Relaxed crystal structures

Ca5PtAu2 (Pbam), relaxed in r2SCAN:
{"group": "Pbam", "cell": {"a": 7.766, "b": 12.596, "c": 4.476}, "sites": [["Ca", "2a", 0, 0, 0], ["Ca", "4g", 0.1637, 0.2994, 0], ["Ca", "4h", 0.1733, 0.5895, 0.5], ["Pt", "2c", 0, 0.5, 0], ["Au", "4h", 0.044, 0.8302, 0.5]]}

PtAuAl4 (P4/mmm), relaxed in r2SCAN:
{"group": "P4/mmm", "cell": {"a": 4.198, "c": 5.995}, "sites": [["Pt", "1a", 0, 0, 0], ["Au", "1d", 0.5, 0.5, 0.5], ["Al", "4i", 0, 0.5, 0.2406]]}

PtAu2Al6 (Immm), relaxed in PBEsol:
{"group": "Immm", "cell": {"a": 4.219, "b": 12.655, "c": 5.98}, "sites": [["Pt", "2a", 0, 0, 0], ["Au", "4g", 0, 0.3334, 0], ["Al", "4j", 0.5, 0, 0.2407], ["Al", "8l", 0, 0.1632, 0.2456]]}

PtAuGa4 (P4/mmm), relaxed in r2SCAN:
{"group": "P4/mmm", "cell": {"a": 4.235, "c": 6.072}, "sites": [["Pt", "1a", 0, 0, 0], ["Au", "1d", 0.5, 0.5, 0.5], ["Ga", "4i", 0, 0.5, 0.2392]]}

CaAu (Pm-3m), relaxed in r2SCAN:
{"group": "Pm-3m", "cell": {"a": 3.602}, "sites": [["Ca", "1a", 0, 0, 0], ["Au", "1b", 0.5, 0.5, 0.5]]}

PtAu2Al6 (I4/mcm), relaxed in r2SCAN:
{"group": "I4/mcm", "cell": {"a": 6.158, "c": 15.997}, "sites": [["Pt", "4a", 0, 0, 0.25], ["Au", "8f", 0, 0, 0.0836], ["Al", "8h", 0.1505, 0.6505, 0], ["Al", "16l", 0.1536, 0.6536, 0.3255]]}
